Relaxed point defects in Sr6ZrO8 (Fm-3m)

Each is one defect in a periodic cell, named by the atoms that it adds and removes. Nearby atoms may have rearranged, and its site needn't be the most stable one. Unless it was free, the lattice is the bulk crystal's, which may come from another functional.

As in place of one Zr atom (AsO32Sr24Zr3, charge +1), loosely relaxed in r2SCAN:
60
Lattice="0 10.1455 0 -10.1455 0 0 0 0 10.1455" pbc="T T T"
Sr -2.533 2.53 0.004
O -7.228 5.071 -0.001
O -8.23 10.144 -0.001
O 0 10.143 1.912
O -5.073 5.071 2.132
Sr -7.614 0 2.532
Sr -2.532 0.004 2.527
O -7.623 2.527 2.518
Sr -5.077 2.544 2.541
O -2.533 2.532 2.531
Sr -0.005 2.53 2.528
Sr -7.6 5.072 2.545
Sr -2.545 5.076 2.54
O -7.621 7.617 2.52
Sr -5.077 7.599 2.543
O -2.532 7.622 2.525
Sr -0.004 7.611 2.53
O 0 5.071 2.914
O -5.072 10.144 2.914
Zr -5.074 0 5.069
O -5.075 2.135 5.069
Sr -7.602 2.544 5.063
Sr -2.547 2.544 5.075
O -0.002 2.917 5.069
O -8.012 5.071 5.072
O -2.137 5.071 5.068
Zr -0.002 5.072 5.069
O 0 7.226 5.072
Sr -7.6 7.598 5.064
Sr -2.546 7.598 5.069
O -5.073 8.01 5.07
O -7.228 10.143 5.073
O -2.919 10.144 5.067
O -0.002 5.071 7.223
O -5.076 10.143 7.224
Sr -7.616 0.006 7.614
Sr -2.535 -0.001 7.609
Sr -10.142 2.531 7.611
O -7.615 2.534 7.607
Sr -5.071 2.543 7.596
O -2.526 2.527 7.621
Sr -7.602 5.078 7.6
Sr -2.547 5.072 7.595
O -7.619 7.623 7.609
Sr -5.074 7.598 7.598
O -2.529 7.616 7.614
Sr -0.001 7.612 7.613
O -5.075 5.07 8.005
O -0.003 10.144 8.229
As -10.144 0 10.143
O -0.001 1.914 10.142
Sr -7.614 2.53 10.135
O -5.074 2.917 10.141
Zr -5.074 5.072 10.142
O -2.92 5.07 10.14
O -5.075 7.226 10.143
Sr -7.616 7.612 10.137
Sr -2.534 7.611 10.143
O -0.002 8.231 10.144
O -1.913 10.143 10.141

As in place of one Zr atom (AsO32Sr24Zr3, charge -1), loosely relaxed in r2SCAN:
60
Lattice="0 10.1455 0 -10.1455 0 0 0 0 10.1455" pbc="T T T"
O -5.054 5.054 2.122
Sr -10.143 2.465 2.462
O -7.584 2.52 2.518
Sr -5.057 2.482 2.483
O -2.538 2.538 2.536
Sr -7.611 5.051 2.511
Sr -2.481 5.057 2.482
O -7.591 7.591 2.504
Sr -5.051 7.61 2.511
O -2.52 7.584 2.517
Sr -2.464 10.143 2.461
Sr -10.138 7.68 2.586
Sr -7.679 10.138 2.586
O -10.113 10.114 2.673
O -10.117 5.092 2.941
O -5.091 10.117 2.941
Sr -7.612 2.512 5.049
Zr -10.135 5.049 5.048
Sr -7.588 7.588 5.046
Sr -2.512 7.61 5.048
Zr -5.049 10.135 5.047
O -5.056 2.122 5.055
Sr -2.482 2.481 5.054
O -10.118 2.944 5.091
O -7.972 5.057 5.056
O -2.122 5.055 5.055
O -10.12 7.204 5.087
O -5.057 7.972 5.055
O -7.204 10.119 5.088
O -2.944 10.117 5.09
O -10.12 5.089 7.203
O -5.091 10.119 7.203
O -7.592 2.506 7.59
Sr -5.05 2.512 7.611
O -2.519 2.519 7.582
Sr -7.588 5.048 7.587
Sr -2.513 5.05 7.611
Sr -10.138 7.551 7.551
O -7.6 7.599 7.597
Sr -5.049 7.588 7.587
O -2.507 7.591 7.589
Sr -7.552 10.137 7.553
Sr -10.138 2.59 7.681
Sr -2.591 10.137 7.679
O -5.057 5.057 7.97
O -10.083 10.08 8.108
As -9.962 9.961 9.96
Sr -2.463 2.463 10.14
Sr -7.678 2.585 10.137
O -10.113 2.67 10.114
O -5.09 2.943 10.117
Zr -5.049 5.049 10.134
O -7.202 5.087 10.118
O -2.944 5.089 10.117
O -5.087 7.202 10.118
Sr -7.552 7.552 10.136
Sr -2.586 7.677 10.136
O -10.08 8.106 10.077
O -8.105 10.078 10.078
O -2.667 10.112 10.111

As in place of one Zr atom (AsO32Sr24Zr3, atomic moments summing to 0.7 μB), relaxed in r2SCAN:
60
Lattice="0 10.1455 0 -10.1455 0 0 0 0 10.1455" pbc="T T T"
O -0.001 0.001 2.054
O -5.074 5.072 2.139
Sr -2.523 -0.001 2.517
O -7.612 2.533 2.532
Sr -5.074 2.535 2.533
O -2.535 2.534 2.529
Sr -0.001 2.522 2.517
Sr -7.611 5.071 2.532
Sr -2.536 5.072 2.532
O -7.612 7.61 2.532
Sr -5.074 7.61 2.532
O -2.535 7.61 2.532
Sr -0.001 7.624 2.519
Sr -7.625 10.144 2.519
O -5.074 0 2.923
O -0.001 5.073 2.923
O -7.22 -0.001 5.07
Zr -5.074 0 5.07
O -2.928 0 5.068
O -5.074 2.141 5.07
Sr -7.611 2.535 5.07
Sr -2.537 2.536 5.068
O -0.002 2.926 5.069
O -8.006 5.072 5.069
O -2.142 5.073 5.07
Zr -0.001 5.072 5.069
O -0.001 7.218 5.069
Sr -7.611 7.609 5.07
Sr -2.537 7.61 5.069
O -5.074 8.004 5.069
O -5.075 -0.001 7.216
O -0.002 5.072 7.216
Sr -2.523 -0.001 7.62
O -7.613 2.533 7.609
Sr -5.075 2.535 7.607
O -2.536 2.534 7.606
Sr -0.002 2.521 7.62
Sr -7.611 5.071 7.607
Sr -2.537 5.072 7.607
O -7.612 7.609 7.609
Sr -5.074 7.61 7.607
O -2.536 7.611 7.607
Sr -0.001 7.624 7.621
Sr -7.625 10.144 7.622
O -5.074 5.073 8
O -0.002 -0.001 8.084
O -8.089 -0.001 10.143
O -2.06 0 10.14
As -0.002 0 10.142
O -0.002 2.058 10.141
Sr -7.625 2.522 10.143
Sr -2.523 2.522 10.141
O -5.075 2.927 10.142
O -7.22 5.072 10.142
Zr -5.074 5.072 10.142
O -2.928 5.073 10.142
O -5.074 7.218 10.142
Sr -7.625 7.624 10.142
Sr -2.523 7.624 10.142
O -0.001 8.087 10.142

As in place of one Zr atom (AsO32Sr24Zr3, charge +1), relaxed in HSE06:
60
Lattice="0 10.1455 0 -10.1455 0 0 0 0 10.1455" pbc="T T T"
O -0.001 -0.001 1.898
O -5.074 5.071 2.124
Sr -7.613 0.001 2.53
Sr -2.535 0.001 2.531
O -7.621 2.527 2.523
Sr -5.074 2.542 2.54
O -2.527 2.527 2.522
Sr -0.002 2.533 2.531
Sr -7.602 5.074 2.541
Sr -2.545 5.073 2.54
O -7.621 7.621 2.522
Sr -5.075 7.6 2.541
O -2.528 7.62 2.523
Sr -0.002 7.611 2.53
O -0.001 5.073 2.922
O -5.074 10.144 2.922
O -5.074 2.127 5.069
Sr -7.603 2.543 5.069
Sr -2.545 2.542 5.069
O -0.001 2.925 5.07
O -8.019 5.072 5.07
O -2.13 5.072 5.069
Zr -0.001 5.072 5.07
O -0.002 7.22 5.069
Sr -7.603 7.601 5.069
Sr -2.546 7.6 5.07
O -5.074 8.016 5.069
O -7.222 10.144 5.069
Zr -5.074 10.144 5.07
O -2.926 10.144 5.07
O -0.002 5.071 7.217
O -5.073 10.144 7.217
Sr -7.613 0 7.608
Sr -2.534 0.002 7.609
O -7.62 2.527 7.617
Sr -5.074 2.543 7.598
O -2.527 2.527 7.616
Sr -0.002 2.532 7.609
Sr -7.603 5.073 7.599
Sr -2.545 5.075 7.598
O -7.621 7.619 7.616
Sr -5.074 7.601 7.598
O -2.527 7.621 7.616
Sr -0.001 7.611 7.608
O -5.074 5.072 8.014
O -0.001 10.144 8.24
O -1.905 -0.001 10.143
O -0.001 1.9 10.142
Sr -7.613 2.532 10.142
Sr -2.535 2.533 10.141
O -5.074 2.925 10.142
O -7.222 5.072 10.143
Zr -5.074 5.072 10.142
O -2.926 5.072 10.142
O -5.073 7.22 10.142
Sr -7.612 7.611 10.142
Sr -2.534 7.611 10.142
O -0.001 8.241 10.142
O -8.246 10.144 10.141
As -0.002 10.144 10.142

As in place of one Zr atom (AsO32Sr24Zr3, charge -1), relaxed in HSE06:
60
Lattice="0 10.1455 0 -10.1455 0 0 0 0 10.1455" pbc="T T T"
O -5.058 5.058 2.114
Sr -10.141 2.46 2.458
O -7.585 2.52 2.519
Sr -5.055 2.483 2.483
O -2.534 2.534 2.533
Sr -7.614 5.051 2.514
Sr -2.483 5.054 2.482
O -7.59 7.59 2.507
Sr -5.051 7.614 2.513
O -2.52 7.585 2.518
Sr -2.46 10.141 2.458
Sr -10.137 7.684 2.59
Sr -7.683 10.137 2.59
O -10.114 10.115 2.685
O -10.119 5.09 2.948
O -5.09 10.119 2.947
Sr -7.615 2.514 5.049
Zr -10.135 5.046 5.045
Sr -7.583 7.583 5.047
Sr -2.515 7.614 5.049
Zr -5.046 10.135 5.045
O -5.058 2.115 5.057
Sr -2.482 2.482 5.052
O -10.119 2.948 5.09
O -7.977 5.057 5.056
O -2.116 5.058 5.057
O -10.119 7.197 5.087
O -5.058 7.977 5.056
O -7.197 10.118 5.087
O -2.949 10.119 5.09
O -10.119 5.088 7.196
O -5.089 10.118 7.196
Sr -10.133 7.55 7.549
O -7.591 2.508 7.589
Sr -5.051 2.515 7.613
O -2.52 2.519 7.583
Sr -7.583 5.048 7.582
Sr -2.516 5.051 7.613
O -7.593 7.593 7.592
Sr -5.049 7.582 7.582
O -2.509 7.59 7.588
Sr -7.551 10.133 7.55
Sr -10.137 2.593 7.684
Sr -2.593 10.136 7.682
O -5.057 5.057 7.976
O -10.08 10.079 8.112
As -9.961 9.96 9.959
Sr -2.46 2.459 10.139
Sr -7.682 2.589 10.136
O -10.114 2.681 10.114
O -5.09 2.948 10.118
Zr -5.046 5.046 10.134
O -7.196 5.087 10.118
O -2.948 5.089 10.117
O -5.087 7.196 10.117
Sr -7.551 7.55 10.132
Sr -2.59 7.682 10.135
O -10.079 8.111 10.077
O -8.11 10.078 10.078
O -2.679 10.114 10.113
